Relaxed structures: P4/mbm Nb3B2(100) on Fm-3m Cu(111)

4 cells of Nb3B2(100) on 15 of Cu(111), with [012] along [3-41]; the film is strained by +1.8% and −0.3% in the plane and +0.0% along its normal. The learned potential PET-MAD placed the film on the substrate, for up to three pairs of terminations. DFT then relaxed up to 6 Å on each side of the interface, with the rest of the substrate held and the rest of the film rigid, and the same atoms of each slab alone.

The interface (32 B, 90 Cu and 48 Nb atoms), relaxed in r2SCAN+rVV10:
170
Lattice="-2.5239 8.7432 0 -8.8338 -2.1858 0 0 0 38.4" pbc="T T F"
Cu -7.571 -1.462 7.531
Cu -8.833 0.724 7.531
Cu -6.309 0.724 7.531
Cu -3.785 0.724 7.531
Cu -1.261 0.724 7.531
Cu -10.095 2.909 7.531
Cu -7.571 2.909 7.531
Cu -5.047 2.909 7.531
Cu -2.523 2.909 7.531
Cu -8.833 5.095 7.531
Cu -6.309 5.095 7.531
Cu -3.785 5.095 7.531
Cu -7.571 7.281 7.531
Cu -5.047 7.281 7.531
Cu -2.523 7.281 7.531
Cu -8.834 -0.734 9.559
Cu -6.31 -0.734 9.559
Cu -3.786 -0.734 9.559
Cu -7.572 1.452 9.559
Cu -5.048 1.452 9.559
Cu -2.524 1.452 9.559
Cu -8.834 3.638 9.559
Cu -6.31 3.638 9.559
Cu -3.786 3.638 9.559
Cu -1.262 3.638 9.559
Cu -10.096 5.823 9.559
Cu -7.572 5.824 9.559
Cu -5.048 5.824 9.559
Cu -2.524 5.824 9.559
Cu -3.786 8.009 9.559
Cu -8.829 -2.184 11.591
Cu -7.567 0.002 11.591
Cu -5.043 0.002 11.591
Cu -2.519 0.002 11.591
Cu -8.829 2.188 11.591
Cu -6.305 2.188 11.591
Cu -3.781 2.188 11.591
Cu -1.257 2.188 11.591
Cu -10.091 4.374 11.591
Cu -7.567 4.374 11.591
Cu -5.043 4.374 11.591
Cu -2.519 4.374 11.591
Cu -8.829 6.559 11.591
Cu -6.305 6.559 11.591
Cu -3.781 6.559 11.591
Cu -7.507 -1.467 13.6
Cu -8.822 0.726 13.65
Cu -1.246 0.747 13.628
Cu -10.124 2.901 13.629
Cu -7.567 2.877 13.627
Cu -5.034 2.9 13.641
Cu -2.529 2.915 13.645
Cu -8.782 5.071 13.623
Cu -6.285 5.093 13.627
Cu -3.779 5.124 13.635
Cu -5.054 7.315 13.611
Cu -2.503 7.291 13.628
Cu -6.295 0.723 13.681
Cu -3.78 0.741 13.685
Cu -7.534 7.284 13.672
Cu -8.688 -0.814 15.606
Cu -8.908 3.534 15.619
Cu -6.349 3.607 15.621
Cu -9.978 5.774 15.599
Cu -5.043 5.929 15.641
Cu -3.821 8.024 15.614
Cu -2.474 1.48 15.715
Cu -1.269 3.608 15.701
Cu -3.831 3.73 15.674
Cu -7.491 5.826 15.719
Cu -6.224 -0.723 15.751
Cu -3.768 -0.658 15.786
Cu -7.575 1.419 15.787
Cu -5.05 1.476 15.781
Cu -2.532 5.905 15.752
Cu -7.854 4.217 17.548
Cu -2.489 8.395 17.507
Cu -0.858 2.006 17.614
Cu -5.442 4.641 17.599
Cu -3.681 2.354 17.672
Cu -2.514 4.419 17.681
Cu -8.901 6.45 17.689
Cu -6.298 2.345 17.843
Cu -7.245 0.035 17.91
Cu -2.378 0.081 17.852
Cu -8.85 2.071 17.934
Cu -3.918 6.502 17.913
Cu -6.467 6.855 17.916
Cu -4.841 0.356 18.121
Cu -10.149 4.3 18.649
B -5.712 -1.106 19.355
B -8.597 0.559 19.442
B -5.341 5.965 19.444
B -2.49 4.471 19.621
Nb -8.056 -1.785 19.797
Nb -2.086 2.073 19.831
Nb -4.779 3.61 19.823
Nb -7.651 5.272 19.818
Nb -3.523 -0.601 20.505
Nb -6.366 1.044 20.499
Nb -9.189 2.656 20.614
Nb -3.239 6.505 20.606
B -1.257 0.104 21.124
B -4.077 1.724 21.148
B -6.891 3.355 21.129
B -9.752 5.012 21.078
Nb -8.857 0.028 21.717
Nb -5.679 5.479 21.719
Nb -8.532 7.125 21.675
Nb -2.844 3.863 21.778
B -4.767 0.529 22.308
B -7.583 2.178 22.337
B -10.429 3.839 22.343
B -4.454 7.659 22.335
Nb -10.972 6.189 22.846
Nb -2.46 1.256 22.863
Nb -5.292 2.89 22.863
Nb -8.121 4.544 22.85
Nb -6.853 0.184 23.675
Nb -9.689 1.826 23.695
Nb -3.708 5.658 23.693
Nb -6.547 7.294 23.677
B -8.861 6.555 24.146
B -9.172 -0.55 24.157
B -3.181 3.276 24.174
B -6.024 4.918 24.158
Nb -4.432 1.11 24.814
Nb -7.271 2.749 24.814
Nb -10.111 4.388 24.814
Nb -4.116 8.213 24.814
B -5.681 -1.05 25.47
B -8.521 0.589 25.47
B -2.526 4.414 25.47
B -5.366 6.054 25.47
Nb -7.991 -1.777 25.901
Nb -1.996 2.049 25.901
Nb -4.836 3.688 25.901
Nb -7.675 5.327 25.901
Nb -3.575 -0.685 26.794
Nb -6.414 0.954 26.794
Nb -9.254 2.593 26.794
Nb -3.259 6.418 26.794
B -1.271 0.027 27.215
B -4.11 1.666 27.215
B -6.95 3.305 27.215
B -9.789 4.945 27.215
Nb -8.843 0.027 27.91
Nb -2.849 3.852 27.91
Nb -5.688 5.492 27.91
Nb -8.528 7.131 27.91
B -4.787 0.495 28.594
B -7.626 2.135 28.594
B -10.466 3.774 28.594
B -4.471 7.599 28.594
Nb -2.483 1.205 28.975
Nb -5.323 2.844 28.975
Nb -8.162 4.483 28.975
Nb -11.002 6.123 28.975
Nb -6.89 0.128 29.847
Nb -9.729 1.767 29.847
Nb -3.735 5.592 29.847
Nb -6.574 7.232 29.847
B -9.254 -0.683 30.111
B -3.259 3.143 30.111
B -6.099 4.782 30.111
B -8.938 6.421 30.111
Nb -4.362 1.227 30.921
Nb -7.202 2.866 30.921
Nb -10.041 4.506 30.921
Nb -4.047 8.331 30.921

The strained slab of P4/mbm Nb3B2(100) alone (32 B and 48 Nb atoms), relaxed in r2SCAN+rVV10:
80
Lattice="-2.5239 8.7432 0 -8.8338 -2.1858 0 0 0 25.6" pbc="T T F"
B -5.665 -1.028 7.111
B -8.505 0.612 7.111
B -2.51 4.437 7.111
B -5.35 6.076 7.111
Nb -7.898 -1.616 7.341
Nb -1.903 2.209 7.341
Nb -4.743 3.849 7.341
Nb -7.582 5.488 7.341
Nb -3.529 -0.605 8.08
Nb -6.368 1.034 8.08
Nb -9.208 2.673 8.08
Nb -3.213 6.498 8.08
B -1.21 0.131 8.597
B -4.05 1.77 8.597
B -6.889 3.409 8.597
B -9.729 5.049 8.597
Nb -8.832 0.044 9.302
Nb -2.838 3.869 9.302
Nb -5.677 5.508 9.302
Nb -8.517 7.147 9.302
B -4.74 0.574 9.846
B -7.58 2.213 9.846
B -10.419 3.853 9.846
B -4.425 7.678 9.846
Nb -2.446 1.269 10.375
Nb -5.286 2.908 10.375
Nb -8.125 4.547 10.375
Nb -10.965 6.187 10.375
Nb -6.836 0.223 11.229
Nb -9.676 1.862 11.229
Nb -3.681 5.687 11.229
Nb -6.521 7.327 11.229
B -9.165 -0.533 11.701
B -3.171 3.292 11.701
B -6.011 4.931 11.701
B -8.85 6.57 11.701
Nb -4.419 1.131 12.353
Nb -7.258 2.77 12.353
Nb -10.097 4.409 12.353
Nb -4.103 8.235 12.353
B -5.668 -1.029 13.009
B -8.507 0.61 13.009
B -2.513 4.435 13.009
B -5.352 6.075 13.009
Nb -7.977 -1.756 13.44
Nb -1.983 2.07 13.44
Nb -4.822 3.709 13.44
Nb -7.662 5.348 13.44
Nb -3.561 -0.664 14.333
Nb -6.401 0.975 14.333
Nb -9.24 2.614 14.333
Nb -3.246 6.439 14.333
B -1.257 0.048 14.754
B -4.097 1.687 14.754
B -6.936 3.326 14.754
B -9.775 4.966 14.754
Nb -8.83 0.048 15.449
Nb -2.835 3.873 15.449
Nb -5.675 5.513 15.449
Nb -8.514 7.152 15.449
B -4.773 0.516 16.133
B -7.613 2.156 16.133
B -10.452 3.795 16.133
B -4.458 7.62 16.133
Nb -2.47 1.226 16.514
Nb -5.309 2.865 16.514
Nb -8.149 4.504 16.514
Nb -10.988 6.144 16.514
Nb -6.876 0.149 17.386
Nb -9.716 1.788 17.386
Nb -3.722 5.613 17.386
Nb -6.561 7.253 17.386
B -9.24 -0.662 17.65
B -3.246 3.164 17.65
B -6.085 4.803 17.65
B -8.925 6.442 17.65
Nb -4.349 1.248 18.46
Nb -7.188 2.887 18.46
Nb -10.028 4.527 18.46
Nb -4.033 8.352 18.46

The interface (32 B, 90 Cu and 48 Nb atoms), relaxed in r2SCAN+rVV10:
170
Lattice="-2.5239 8.7432 0 -8.8338 -2.1858 0 0 0 38.4" pbc="T T F"
Cu -7.571 -1.462 7.58
Cu -8.833 0.724 7.58
Cu -6.309 0.724 7.58
Cu -3.785 0.724 7.58
Cu -1.261 0.724 7.58
Cu -10.095 2.909 7.58
Cu -7.571 2.909 7.58
Cu -5.047 2.909 7.58
Cu -2.523 2.909 7.58
Cu -8.833 5.095 7.58
Cu -6.309 5.095 7.58
Cu -3.785 5.095 7.58
Cu -7.571 7.281 7.58
Cu -5.047 7.281 7.58
Cu -2.523 7.281 7.58
Cu -8.834 -0.734 9.607
Cu -6.31 -0.734 9.607
Cu -3.786 -0.734 9.607
Cu -7.572 1.452 9.607
Cu -5.048 1.452 9.607
Cu -2.524 1.452 9.607
Cu -8.834 3.638 9.607
Cu -6.31 3.638 9.607
Cu -3.786 3.638 9.607
Cu -1.262 3.638 9.607
Cu -10.096 5.823 9.607
Cu -7.572 5.824 9.607
Cu -5.048 5.824 9.607
Cu -2.524 5.824 9.607
Cu -3.786 8.009 9.607
Cu -8.829 -2.184 11.64
Cu -7.567 0.002 11.64
Cu -5.043 0.002 11.64
Cu -2.519 0.002 11.64
Cu -8.829 2.188 11.64
Cu -6.305 2.188 11.64
Cu -3.781 2.188 11.64
Cu -1.257 2.188 11.64
Cu -10.091 4.374 11.64
Cu -7.567 4.374 11.64
Cu -5.043 4.374 11.64
Cu -2.519 4.374 11.64
Cu -8.829 6.559 11.64
Cu -6.305 6.559 11.64
Cu -3.781 6.559 11.64
Cu -6.269 0.722 13.64
Cu -1.272 0.769 13.639
Cu -7.569 -1.461 13.692
Cu -8.827 0.739 13.698
Cu -3.757 0.72 13.721
Cu -10.045 2.892 13.676
Cu -7.552 2.934 13.693
Cu -5.042 2.94 13.699
Cu -2.517 2.929 13.748
Cu -8.829 5.125 13.75
Cu -6.329 5.104 13.7
Cu -3.763 5.085 13.662
Cu -7.537 7.267 13.688
Cu -5.037 7.283 13.654
Cu -2.485 7.289 13.681
Cu -6.251 -0.763 15.638
Cu -7.471 1.448 15.632
Cu -5.032 5.795 15.631
Cu -2.426 5.768 15.63
Cu -3.781 8.108 15.581
Cu -8.904 -0.745 15.689
Cu -5.006 1.504 15.689
Cu -8.8 3.662 15.749
Cu -3.734 -0.78 15.791
Cu -2.511 1.486 15.831
Cu -3.819 3.649 15.816
Cu -6.31 3.704 15.806
Cu -1.254 3.622 15.889
Cu -7.588 5.85 15.905
Cu -10.107 5.883 15.903
Cu -3.678 6.66 17.336
Cu -7.582 -0.149 17.474
Cu -5.1 0.094 17.626
Cu -8.55 2.13 17.645
Cu -2.424 -0.037 17.837
Cu -6.128 2.319 17.816
Cu -10.081 4.312 17.837
Cu -3.652 2.116 17.925
Cu -2.74 4.397 17.866
Cu -6.045 6.23 17.854
Cu -7.625 4.374 17.972
Cu -1.121 2.204 18.244
Cu -11.313 6.491 18.151
Cu -8.773 6.624 18.225
Cu -5.063 4.131 18.955
Nb -7.013 0.738 19.74
Nb -3.735 6.419 19.741
Nb -4.127 -0.822 19.76
Nb -9.807 2.475 19.776
B -3.201 4.14 20.086
B -5.982 5.739 20.087
B -6.339 -1.403 20.225
B -9.208 0.254 20.221
Nb -1.61 0.307 20.512
Nb -4.506 1.859 20.488
Nb -7.295 3.472 20.498
Nb -10.092 5.211 20.509
B -5.695 -0.27 21.429
B -8.546 1.379 21.43
B -2.553 5.219 21.401
B -5.369 6.846 21.396
Nb -8.054 -1.057 21.83
Nb -2.087 2.783 21.791
Nb -4.898 4.406 21.769
Nb -7.708 6.03 21.795
Nb -3.615 0.074 22.642
Nb -6.46 1.7 22.635
Nb -9.29 3.352 22.646
Nb -3.294 7.187 22.651
B -1.327 0.775 23.067
B -4.163 2.417 23.056
B -6.987 4.048 23.058
B -9.831 5.683 23.067
Nb -6.053 -0.885 23.773
Nb -8.904 0.761 23.774
Nb -2.906 4.59 23.76
Nb -5.736 6.223 23.76
B -1.979 -0.365 24.388
B -4.816 1.273 24.385
B -7.652 2.91 24.386
B -10.491 4.55 24.389
Nb -8.498 -1.827 24.855
Nb -2.503 1.998 24.855
Nb -5.343 3.637 24.855
Nb -8.182 5.277 24.855
Nb -4.08 -0.735 25.736
Nb -6.919 0.905 25.736
Nb -9.759 2.544 25.736
Nb -3.764 6.369 25.736
B -6.392 -1.461 26.185
B -9.232 0.178 26.185
B -3.237 4.003 26.185
B -6.077 5.643 26.185
Nb -1.642 0.21 26.826
Nb -4.481 1.849 26.826
Nb -7.321 3.488 26.826
Nb -10.16 5.128 26.826
B -5.734 -0.32 27.501
B -8.574 1.319 27.501
B -2.579 5.145 27.501
B -5.419 6.784 27.501
Nb -8.035 -1.031 27.938
Nb -2.041 2.794 27.938
Nb -4.88 4.433 27.938
Nb -7.72 6.073 27.938
Nb -3.619 0.06 28.787
Nb -6.458 1.7 28.787
Nb -9.298 3.339 28.787
Nb -3.304 7.164 28.787
B -1.266 0.858 29.186
B -4.106 2.497 29.186
B -6.945 4.136 29.186
B -9.785 5.776 29.186
Nb -6.06 -0.889 30.045
Nb -8.9 0.75 30.045
Nb -2.905 4.575 30.045
Nb -5.745 6.214 30.045
B -1.916 -0.264 30.372
B -4.756 1.375 30.372
B -7.595 3.014 30.372
B -10.435 4.654 30.372
Nb -8.574 -1.962 30.862
Nb -2.58 1.863 30.862
Nb -5.419 3.502 30.862
Nb -8.259 5.142 30.862

The strained slab of P4/mbm Nb3B2(100) alone (32 B and 48 Nb atoms), relaxed in r2SCAN+rVV10:
80
Lattice="-2.5239 8.7432 0 -8.8338 -2.1858 0 0 0 25.6" pbc="T T F"
Nb -4.122 -0.801 7.241
Nb -6.962 0.838 7.241
Nb -9.801 2.477 7.241
Nb -3.807 6.303 7.241
B -6.294 -1.284 7.702
B -9.134 0.355 7.702
B -3.139 4.18 7.702
B -5.979 5.82 7.702
Nb -1.593 0.302 8.054
Nb -4.432 1.941 8.054
Nb -7.271 3.581 8.054
Nb -10.111 5.22 8.054
B -5.651 -0.169 8.911
B -8.49 1.47 8.911
B -2.496 5.295 8.911
B -5.335 6.935 8.911
Nb -8.035 -1.02 9.29
Nb -2.04 2.805 9.29
Nb -4.88 4.445 9.29
Nb -7.719 6.084 9.29
Nb -3.596 0.11 10.141
Nb -6.436 1.75 10.141
Nb -9.275 3.389 10.141
Nb -3.281 7.214 10.141
B -1.304 0.802 10.574
B -4.143 2.441 10.574
B -6.983 4.081 10.574
B -9.822 5.72 10.574
Nb -6.045 -0.852 11.265
Nb -8.884 0.787 11.265
Nb -2.89 4.612 11.265
Nb -5.729 6.252 11.265
B -1.962 -0.337 11.9
B -4.801 1.302 11.9
B -7.64 2.941 11.9
B -10.48 4.581 11.9
Nb -8.483 -1.797 12.36
Nb -2.489 2.029 12.36
Nb -5.329 3.668 12.36
Nb -8.168 5.307 12.36
Nb -4.066 -0.704 13.241
Nb -6.905 0.935 13.241
Nb -9.745 2.575 13.241
Nb -3.75 6.4 13.241
B -6.378 -1.43 13.69
B -9.218 0.209 13.69
B -3.223 4.034 13.69
B -6.063 5.673 13.69
Nb -1.628 0.24 14.331
Nb -4.467 1.88 14.331
Nb -7.307 3.519 14.331
Nb -10.146 5.158 14.331
B -5.72 -0.289 15.006
B -8.559 1.35 15.006
B -2.565 5.175 15.006
B -5.405 6.815 15.006
Nb -8.021 -1 15.444
Nb -2.027 2.825 15.444
Nb -4.866 4.464 15.444
Nb -7.706 6.103 15.444
Nb -3.605 0.091 16.292
Nb -6.444 1.73 16.292
Nb -9.284 3.37 16.292
Nb -3.29 7.195 16.292
B -1.252 0.888 16.691
B -4.092 2.528 16.691
B -6.931 4.167 16.691
B -9.771 5.806 16.691
Nb -6.046 -0.859 17.55
Nb -8.886 0.78 17.55
Nb -2.891 4.606 17.55
Nb -5.731 6.245 17.55
B -1.902 -0.234 17.878
B -4.742 1.406 17.878
B -7.581 3.045 17.878
B -10.421 4.684 17.878
Nb -8.56 -1.932 18.367
Nb -2.566 1.894 18.367
Nb -5.405 3.533 18.367
Nb -8.245 5.172 18.367

The interface (32 B, 90 Cu and 48 Nb atoms), relaxed in r2SCAN+rVV10:
170
Lattice="-2.5239 8.7432 0 -8.8338 -2.1858 0 0 0 38.4" pbc="T T F"
Cu -7.571 -1.462 7.543
Cu -8.833 0.724 7.543
Cu -6.309 0.724 7.543
Cu -3.785 0.724 7.543
Cu -1.261 0.724 7.543
Cu -10.095 2.909 7.543
Cu -7.571 2.909 7.543
Cu -5.047 2.909 7.543
Cu -2.523 2.909 7.543
Cu -8.833 5.095 7.543
Cu -6.309 5.095 7.543
Cu -3.785 5.095 7.543
Cu -7.571 7.281 7.543
Cu -5.047 7.281 7.543
Cu -2.523 7.281 7.543
Cu -8.834 -0.734 9.57
Cu -6.31 -0.734 9.57
Cu -3.786 -0.734 9.57
Cu -7.572 1.452 9.57
Cu -5.048 1.452 9.57
Cu -2.524 1.452 9.57
Cu -8.834 3.638 9.57
Cu -6.31 3.638 9.57
Cu -3.786 3.638 9.57
Cu -1.262 3.638 9.57
Cu -10.096 5.823 9.57
Cu -7.572 5.824 9.57
Cu -5.048 5.824 9.57
Cu -2.524 5.824 9.57
Cu -3.786 8.009 9.57
Cu -8.829 -2.184 11.603
Cu -7.567 0.002 11.603
Cu -5.043 0.002 11.603
Cu -2.519 0.002 11.603
Cu -8.829 2.188 11.603
Cu -6.305 2.188 11.603
Cu -3.781 2.188 11.603
Cu -1.257 2.188 11.603
Cu -10.091 4.374 11.603
Cu -7.567 4.374 11.603
Cu -5.043 4.374 11.603
Cu -2.519 4.374 11.603
Cu -8.829 6.559 11.603
Cu -6.305 6.559 11.603
Cu -3.781 6.559 11.603
Cu -3.76 0.724 13.581
Cu -1.206 0.719 13.583
Cu -10.006 2.865 13.643
Cu -3.832 5.067 13.607
Cu -6.292 5.152 13.633
Cu -2.425 7.223 13.591
Cu -7.546 -1.467 13.682
Cu -8.833 0.732 13.675
Cu -6.325 0.714 13.697
Cu -7.56 2.899 13.684
Cu -5.041 2.917 13.66
Cu -8.773 5.064 13.722
Cu -7.599 7.29 13.658
Cu -5.004 7.294 13.659
Cu -2.516 2.946 13.758
Cu -2.531 5.546 15.474
Cu -3.493 7.962 15.534
Cu -3.83 -0.753 15.6
Cu -2.42 1.281 15.577
Cu -4.95 1.398 15.589
Cu -6.375 3.77 15.602
Cu -8.8 -0.646 15.668
Cu -9.938 5.912 15.734
Cu -7.638 1.482 15.78
Cu -7.453 5.893 15.761
Cu -4.949 5.925 15.801
Cu -3.884 3.576 15.917
Cu -6.301 -0.665 15.959
Cu -8.91 3.607 15.983
Cu -1.33 3.551 16.099
Cu -4.85 8.135 17.346
Cu -6.068 2.326 17.368
Cu -2.267 6.712 17.368
Cu -8.84 -1.766 17.716
Cu -2.827 2.084 17.685
Cu -8.604 5.33 17.733
Cu -4.612 0.238 17.836
Cu -5.427 4.573 17.769
Cu -3.1 4.41 18.27
Cu -9.403 0.577 18.352
Cu -6.52 6.615 18.411
Cu -6.495 -1.12 18.47
Cu -9.759 2.971 18.817
Cu -7.146 1.145 19.009
Cu -4.051 6.582 18.992
Nb -7.403 3.825 19.441
Nb -1.927 0.501 19.541
Nb -4.683 2.27 19.497
Nb -10.368 5.462 19.589
B -5.891 0.035 20.236
B -8.729 1.713 20.213
B -2.701 5.509 20.21
B -5.59 7.163 20.3
Nb -8.277 -0.77 20.671
Nb -2.261 3.062 20.656
Nb -5.11 4.709 20.688
Nb -7.959 6.319 20.709
Nb -3.829 0.386 21.502
Nb -6.642 2.038 21.53
Nb -9.474 3.663 21.512
Nb -3.499 7.486 21.544
B -1.52 1.084 21.942
B -4.35 2.731 21.94
B -7.191 4.359 21.932
B -10.04 6.002 21.963
Nb -6.274 -0.609 22.595
Nb -9.117 1.037 22.581
Nb -3.108 4.852 22.589
Nb -5.972 6.496 22.605
B -2.19 -0.068 23.268
B -5.022 1.572 23.264
B -7.857 3.204 23.261
B -10.7 4.837 23.27
Nb -8.705 -1.528 23.728
Nb -2.71 2.299 23.72
Nb -5.542 3.937 23.727
Nb -8.387 5.57 23.734
Nb -4.286 -0.434 24.584
Nb -7.123 1.203 24.581
Nb -9.962 2.841 24.584
Nb -3.969 6.666 24.585
B -6.596 -1.163 25.049
B -9.435 0.476 25.049
B -3.441 4.301 25.049
B -6.28 5.94 25.049
Nb -1.851 0.502 25.704
Nb -4.691 2.141 25.704
Nb -7.53 3.781 25.704
Nb -10.37 5.42 25.704
B -5.935 -0.015 26.323
B -8.774 1.625 26.323
B -2.78 5.45 26.323
B -5.619 7.089 26.323
Nb -8.262 -0.767 26.811
Nb -2.267 3.058 26.811
Nb -5.107 4.697 26.811
Nb -7.946 6.337 26.811
Nb -3.825 0.36 27.66
Nb -6.664 1.999 27.66
Nb -9.504 3.638 27.66
Nb -3.51 7.464 27.66
B -1.526 1.064 28.166
B -4.365 2.703 28.166
B -7.205 4.342 28.166
B -10.044 5.982 28.166
Nb -6.274 -0.603 28.732
Nb -9.113 1.036 28.732
Nb -3.119 4.861 28.732
Nb -5.958 6.5 28.732
B -2.205 -0.113 29.411
B -5.045 1.527 29.411
B -7.884 3.166 29.411
B -10.723 4.806 29.411
Nb -8.726 -1.569 29.941
Nb -2.731 2.256 29.941
Nb -5.571 3.896 29.941
Nb -8.41 5.535 29.941
Nb -4.353 -0.549 30.686
Nb -7.192 1.09 30.686
Nb -10.032 2.729 30.686
Nb -4.037 6.554 30.686
B -6.584 -1.132 30.92
B -9.423 0.507 30.92
B -3.429 4.332 30.92
B -6.268 5.972 30.92

The strained slab of P4/mbm Nb3B2(100) alone (32 B and 48 Nb atoms), relaxed in r2SCAN+rVV10:
80
Lattice="-2.5239 8.7432 0 -8.8338 -2.1858 0 0 0 25.6" pbc="T T F"
Nb -1.917 0.362 7.113
Nb -4.756 2.001 7.113
Nb -7.596 3.64 7.113
Nb -10.435 5.28 7.113
B -5.881 0.054 7.909
B -8.72 1.693 7.909
B -2.725 5.518 7.909
B -5.565 7.158 7.909
Nb -8.217 -0.715 8.158
Nb -2.223 3.11 8.158
Nb -5.062 4.749 8.158
Nb -7.902 6.389 8.158
Nb -3.795 0.388 9.055
Nb -6.634 2.027 9.055
Nb -9.474 3.666 9.055
Nb -3.479 7.491 9.055
B -1.488 1.104 9.433
B -4.328 2.743 9.433
B -7.167 4.383 9.433
B -10.007 6.022 9.433
Nb -6.271 -0.622 10.149
Nb -9.11 1.017 10.149
Nb -3.116 4.842 10.149
Nb -5.955 6.482 10.149
B -2.165 -0.067 10.824
B -5.004 1.572 10.824
B -7.844 3.212 10.824
B -10.683 4.851 10.824
Nb -8.691 -1.535 11.248
Nb -2.696 2.291 11.248
Nb -5.536 3.93 11.248
Nb -8.375 5.569 11.248
Nb -4.27 -0.435 12.128
Nb -7.109 1.204 12.128
Nb -9.949 2.844 12.128
Nb -3.955 6.669 12.128
B -6.581 -1.163 12.594
B -9.421 0.477 12.594
B -3.427 4.302 12.594
B -6.266 5.941 12.594
Nb -1.837 0.503 13.248
Nb -4.676 2.142 13.248
Nb -7.516 3.781 13.248
Nb -10.355 5.421 13.248
B -5.92 -0.014 13.867
B -8.76 1.625 13.867
B -2.765 5.45 13.867
B -5.605 7.09 13.867
Nb -8.247 -0.767 14.356
Nb -2.253 3.059 14.356
Nb -5.092 4.698 14.356
Nb -7.932 6.337 14.356
Nb -3.811 0.36 15.204
Nb -6.65 2 15.204
Nb -9.489 3.639 15.204
Nb -3.495 7.464 15.204
B -1.511 1.064 15.71
B -4.351 2.704 15.71
B -7.19 4.343 15.71
B -10.03 5.982 15.71
Nb -6.259 -0.603 16.276
Nb -9.099 1.037 16.276
Nb -3.104 4.862 16.276
Nb -5.944 6.501 16.276
B -2.191 -0.112 16.955
B -5.03 1.527 16.955
B -7.87 3.167 16.955
B -10.709 4.806 16.955
Nb -8.711 -1.568 17.485
Nb -2.717 2.257 17.485
Nb -5.556 3.896 17.485
Nb -8.396 5.536 17.485
Nb -4.338 -0.549 18.23
Nb -7.178 1.091 18.23
Nb -10.017 2.73 18.23
Nb -4.023 6.555 18.23
B -6.569 -1.132 18.464
B -9.409 0.508 18.464
B -3.415 4.333 18.464
B -6.254 5.972 18.464
